Relaxed surfaces of Ta2O5 (C2221)

Miller indices refer to the conventional cell with roughly a = 6.0 Å, b = 8.7 Å, c = 6.5 Å. A slab's termination, or an adsorbate's site, needn't be the most stable one. Unless it was free, the lattice is the bulk crystal's, which may come from another functional.

A (011) slab with H2O added as an adsorbate (2 H, 31 O and 12 Ta atoms), relaxed in r2SCAN with the first 12 atoms held:
45
Lattice="6.0404 0 0 0 10.8621 0 0 0 22.641" pbc="T T F"
O 5.975 8.355 5.513
O 1.582 1.852 6.54
O 5.712 10.824 6.506
O 4.069 2.635 6.573
Ta 5.743 1.74 6.935
O 0.476 3.887 7.01
Ta 0.229 8.966 7.088
O 2.173 8.933 7.33
Ta 2.496 3.201 7.562
O 0.047 6.996 7.772
O 4.012 4.683 8.199
Ta 5.907 5.257 8.206
O 4.734 9.368 8.494
O 5.589 1.509 8.741
O 1.687 4.781 8.904
O 2.58 2.169 9.006
Ta 2.917 9.088 9.085
O 3.213 7.171 9.279
O 1.035 9.862 9.254
O 3.537 10.833 10.009
Ta 5.666 0.015 10.084
Ta 3.216 5.408 10.09
O 5.368 5.368 10.103
O 1.055 0.955 10.89
O 3.211 3.652 10.887
Ta 2.923 1.713 10.983
O 2.583 8.676 11.142
O 1.697 6.058 11.284
O 5.577 9.388 11.438
O 4.714 1.393 11.559
Ta 5.921 5.603 11.977
O 4.027 6.177 11.976
O 0.095 3.922 12.625
Ta 2.507 7.669 12.595
O 2.186 1.893 12.787
O 0.456 7.017 13.125
Ta 5.748 9.164 13.236
Ta 0.269 1.973 13.346
O 4.079 8.257 13.595
O 1.585 9.023 13.626
O 5.724 0.086 13.726
H 3.408 2.267 13.666
O 4.293 2.527 14.076
O 0.684 2.363 14.965
H 4.228 2.49 15.034

A (011) slab with H2O added as an adsorbate (2 H, 31 O and 12 Ta atoms), relaxed in r2SCAN with the first 12 atoms held:
45
Lattice="6.0404 0 0 0 10.8621 0 0 0 22.641" pbc="T T F"
O 5.975 8.355 5.513
O 1.582 1.852 6.54
O 5.712 10.824 6.506
O 4.069 2.635 6.573
Ta 5.743 1.74 6.935
O 0.476 3.887 7.01
Ta 0.229 8.966 7.088
O 2.173 8.933 7.33
Ta 2.496 3.201 7.562
O 0.047 6.996 7.772
O 4.012 4.683 8.199
Ta 5.907 5.257 8.206
O 4.743 9.403 8.519
O 5.6 1.503 8.743
O 1.683 4.789 8.896
O 2.576 2.189 9.025
Ta 2.925 9.114 9.088
O 3.21 7.198 9.244
O 1.053 9.907 9.246
O 3.573 0.018 10.07
Ta 3.206 5.44 10.061
O 5.349 5.434 10.073
Ta 5.677 10.856 10.107
O 1.058 0.984 10.93
O 3.213 3.686 10.887
Ta 2.939 1.769 11.034
O 2.576 8.702 11.1
O 1.674 6.095 11.232
O 5.583 9.398 11.453
O 4.757 1.487 11.622
Ta 5.902 5.643 11.94
O 4.003 6.195 11.932
O 0.038 3.91 12.408
Ta 2.492 7.678 12.55
O 2.203 1.962 12.817
Ta 0.269 1.949 13.043
O 0.48 7.003 13.142
Ta 5.76 9.157 13.297
O 4.05 8.214 13.541
O 5.746 0.103 13.618
O 1.606 9.053 13.583
O 0.026 2.5 14.659
O 5.53 9.076 15.588
H 4.61 8.842 15.759
H 5.66 9.98 15.901

A (011) slab with H2O added as an adsorbate (2 H, 31 O and 12 Ta atoms), relaxed in r2SCAN with the first 12 atoms held:
45
Lattice="6.0404 0 0 0 10.8621 0 0 0 22.641" pbc="T T F"
O 5.975 8.355 5.513
O 1.582 1.852 6.54
O 5.712 10.824 6.506
O 4.069 2.635 6.573
Ta 5.743 1.74 6.935
O 0.476 3.887 7.01
Ta 0.229 8.966 7.088
O 2.173 8.933 7.33
Ta 2.496 3.201 7.562
O 0.047 6.996 7.772
O 4.012 4.683 8.199
Ta 5.907 5.257 8.206
O 4.733 9.417 8.538
O 5.585 1.516 8.746
O 1.682 4.786 8.898
O 2.576 2.188 9.027
Ta 2.909 9.106 9.124
O 3.208 7.19 9.233
O 1.048 9.911 9.247
O 3.556 0.008 10.097
Ta 5.661 0.013 10.076
Ta 3.207 5.448 10.063
O 5.344 5.416 10.055
O 1.039 0.994 10.924
O 3.203 3.683 10.9
Ta 2.912 1.777 11.051
O 2.57 8.636 11.149
O 1.686 6.074 11.237
O 5.598 9.39 11.404
O 4.732 1.488 11.644
Ta 5.92 5.641 11.899
O 4.029 6.203 11.904
O 0.034 3.914 12.404
Ta 2.509 7.641 12.66
O 2.167 1.993 12.825
Ta 0.227 1.925 13.06
O 0.387 7.046 13.083
Ta 5.761 9.147 13.211
O 5.771 0.074 13.649
O 4.085 8.303 13.585
O 1.587 8.982 13.688
H 3.026 5.048 13.86
O 2.578 5.855 14.143
O 5.967 2.567 14.631
H 1.813 5.588 14.665

A (011) slab with H2O added as an adsorbate (2 H, 31 O and 12 Ta atoms), relaxed in r2SCAN with the first 12 atoms held:
45
Lattice="6.0404 0 0 0 10.8621 0 0 0 22.641" pbc="T T F"
O 5.975 8.355 5.513
O 1.582 1.852 6.54
O 5.712 10.824 6.506
O 4.069 2.635 6.573
Ta 5.743 1.74 6.935
O 0.476 3.887 7.01
Ta 0.229 8.966 7.088
O 2.173 8.933 7.33
Ta 2.496 3.201 7.562
O 0.047 6.996 7.772
O 4.012 4.683 8.199
Ta 5.907 5.257 8.206
O 4.751 9.397 8.528
O 5.586 1.521 8.746
O 1.688 4.767 8.902
O 2.56 2.159 9.009
Ta 2.907 9.075 9.082
O 3.174 7.172 9.229
O 1.053 9.905 9.219
Ta 5.628 10.831 10.011
O 3.546 10.851 10.01
Ta 3.234 5.423 10.094
O 5.35 5.414 10.089
O 1.052 0.981 10.904
O 3.29 3.62 10.879
Ta 2.948 1.735 10.981
O 2.555 8.693 11.092
O 1.732 5.972 11.331
O 5.587 9.414 11.381
O 4.786 1.36 11.535
O 4.036 6.254 11.862
O 0.233 3.653 12.006
Ta 5.917 5.489 12.037
Ta 2.543 7.661 12.543
Ta 0.315 1.81 12.803
O 2.246 1.844 12.783
O 0.541 7.15 12.932
Ta 5.83 9.106 13.173
O 5.879 0.08 13.607
O 4.164 8.247 13.575
O 1.68 9.022 13.64
O 5.395 5.105 13.904
O 5.833 2.627 14.389
H 5.636 3.6 14.434
H 5.194 5.863 14.46

A (011) slab with NH3 added as an adsorbate (3 H, 1 N, 30 O and 12 Ta atoms), relaxed in r2SCAN with the first 12 atoms held:
46
Lattice="6.0404 0 0 0 10.8621 0 0 0 22.641" pbc="T T F"
O 5.975 8.355 5.513
O 1.582 1.852 6.54
O 5.712 10.824 6.506
O 4.069 2.635 6.573
Ta 5.743 1.74 6.935
O 0.476 3.887 7.01
Ta 0.229 8.966 7.088
O 2.173 8.933 7.33
Ta 2.496 3.201 7.562
O 0.047 6.996 7.772
O 4.012 4.683 8.199
Ta 5.907 5.257 8.206
O 4.726 9.361 8.485
O 5.578 1.502 8.737
O 1.685 4.782 8.911
O 2.589 2.174 9.008
Ta 2.908 9.081 9.085
O 3.21 7.167 9.301
O 1.012 9.797 9.256
O 3.521 10.816 9.999
Ta 3.213 5.399 10.097
O 5.37 5.356 10.116
Ta 5.661 10.861 10.07
O 1.069 0.908 10.822
O 3.225 3.652 10.889
Ta 2.921 1.703 10.978
O 2.567 8.672 11.159
O 1.695 6.032 11.319
O 5.561 9.398 11.464
O 4.708 1.368 11.552
Ta 5.906 5.6 11.995
O 4.024 6.185 11.995
Ta 2.493 7.669 12.607
O 2.12 1.926 12.725
O 0.012 3.947 12.752
O 0.431 7.032 13.125
Ta 5.732 9.177 13.255
Ta 0.279 1.982 13.446
O 4.066 8.268 13.614
O 1.569 9.023 13.648
O 5.705 0.104 13.781
H 3.429 2.345 13.804
N 4.283 2.494 14.358
H 4.284 3.455 14.681
O 0.828 2.337 15.036
H 4.198 1.92 15.191

A (011) slab with NH3 added as an adsorbate (3 H, 1 N, 30 O and 12 Ta atoms), relaxed in r2SCAN with the first 12 atoms held:
46
Lattice="6.0404 0 0 0 10.8621 0 0 0 22.641" pbc="T T F"
O 5.975 8.355 5.513
O 1.582 1.852 6.54
O 5.712 10.824 6.506
O 4.069 2.635 6.573
Ta 5.743 1.74 6.935
O 0.476 3.887 7.01
Ta 0.229 8.966 7.088
O 2.173 8.933 7.33
Ta 2.496 3.201 7.562
O 0.047 6.996 7.772
O 4.012 4.683 8.199
Ta 5.907 5.257 8.206
O 4.731 9.418 8.544
O 5.582 1.522 8.748
O 1.682 4.79 8.899
O 2.572 2.192 9.03
Ta 2.905 9.111 9.129
O 3.205 7.187 9.229
O 1.045 9.921 9.245
O 3.553 0.017 10.096
Ta 5.656 0.018 10.073
O 5.348 5.399 10.054
Ta 3.211 5.454 10.058
O 1.029 0.999 10.928
O 3.196 3.686 10.909
Ta 2.903 1.785 11.057
O 2.564 8.635 11.136
O 1.689 6.068 11.253
O 5.587 9.391 11.401
O 4.72 1.492 11.657
Ta 5.916 5.639 11.896
O 4.039 6.231 11.876
O 0.03 3.916 12.418
Ta 2.5 7.64 12.665
O 2.15 1.992 12.833
Ta 0.211 1.924 13.066
O 0.377 7.046 13.083
Ta 5.752 9.145 13.204
O 4.078 8.301 13.606
O 5.758 0.068 13.653
O 1.579 8.983 13.69
H 2.599 4.936 13.759
N 2.629 5.849 14.212
O 5.945 2.555 14.642
H 3.516 5.892 14.705
H 1.896 5.847 14.916

A (011) slab with NH3 added as an adsorbate (3 H, 1 N, 30 O and 12 Ta atoms), relaxed in r2SCAN with the first 12 atoms held:
46
Lattice="6.0404 0 0 0 10.8621 0 0 0 22.641" pbc="T T F"
O 5.975 8.355 5.513
O 1.582 1.852 6.54
O 5.712 10.824 6.506
O 4.069 2.635 6.573
Ta 5.743 1.74 6.935
O 0.476 3.887 7.01
Ta 0.229 8.966 7.088
O 2.173 8.933 7.33
Ta 2.496 3.201 7.562
O 0.047 6.996 7.772
O 4.012 4.683 8.199
Ta 5.907 5.257 8.206
O 4.751 9.399 8.518
O 5.595 1.517 8.747
O 1.681 4.77 8.901
O 2.576 2.177 9.018
Ta 2.922 9.093 9.08
O 3.186 7.183 9.226
O 1.058 9.913 9.219
O 3.573 0.001 10.041
Ta 5.668 10.858 10.048
Ta 3.211 5.433 10.073
O 5.344 5.437 10.086
O 1.076 0.966 10.908
O 3.269 3.652 10.897
Ta 2.956 1.743 11.013
O 2.559 8.699 11.085
O 1.687 6.039 11.269
O 5.595 9.365 11.379
O 4.788 1.409 11.584
O 3.998 6.233 11.866
Ta 5.899 5.517 11.993
O 0.237 3.727 12.085
Ta 2.514 7.659 12.532
O 2.256 1.867 12.809
Ta 0.31 1.839 12.937
O 0.549 7.02 13.075
Ta 5.786 9.101 13.179
O 5.777 0.032 13.625
O 4.118 8.201 13.57
O 1.632 9.023 13.592
H 4.075 4.682 13.882
N 5.017 5.043 14.011
O 5.994 2.604 14.471
H 5.523 4.258 14.47
H 4.962 5.862 14.605

A (011) slab (30 O and 12 Ta atoms), relaxed in r2SCAN with the first 12 atoms held:
42
Lattice="6.0404 0 0 0 10.8621 0 0 0 22.641" pbc="T T F"
O 5.975 8.355 5.513
O 1.582 1.852 6.54
O 5.712 10.824 6.506
O 4.069 2.635 6.573
Ta 5.743 1.74 6.935
O 0.476 3.887 7.01
Ta 0.229 8.966 7.088
O 2.173 8.933 7.33
Ta 2.496 3.201 7.562
O 0.047 6.996 7.772
O 4.012 4.683 8.199
Ta 5.907 5.257 8.206
O 4.736 9.405 8.516
O 5.585 1.508 8.745
O 1.682 4.787 8.901
O 2.569 2.186 9.023
Ta 2.917 9.106 9.095
O 1.042 9.894 9.238
O 3.208 7.192 9.251
O 3.559 0.004 10.07
Ta 5.663 0.001 10.072
Ta 3.206 5.434 10.072
O 5.346 5.436 10.072
O 1.04 0.971 10.907
O 3.207 3.673 10.892
Ta 2.915 1.762 11.05
O 2.577 8.681 11.121
O 1.683 6.083 11.241
O 5.585 9.359 11.403
O 4.732 1.46 11.632
Ta 5.907 5.611 11.939
O 4.009 6.177 11.95
O 0.049 3.871 12.37
Ta 2.498 7.664 12.581
O 2.168 1.935 12.814
Ta 0.224 1.9 13.056
O 0.478 6.978 13.135
Ta 5.744 9.126 13.212
O 5.711 0.041 13.641
O 4.07 8.229 13.572
O 1.584 9.014 13.602
O 5.964 2.514 14.628
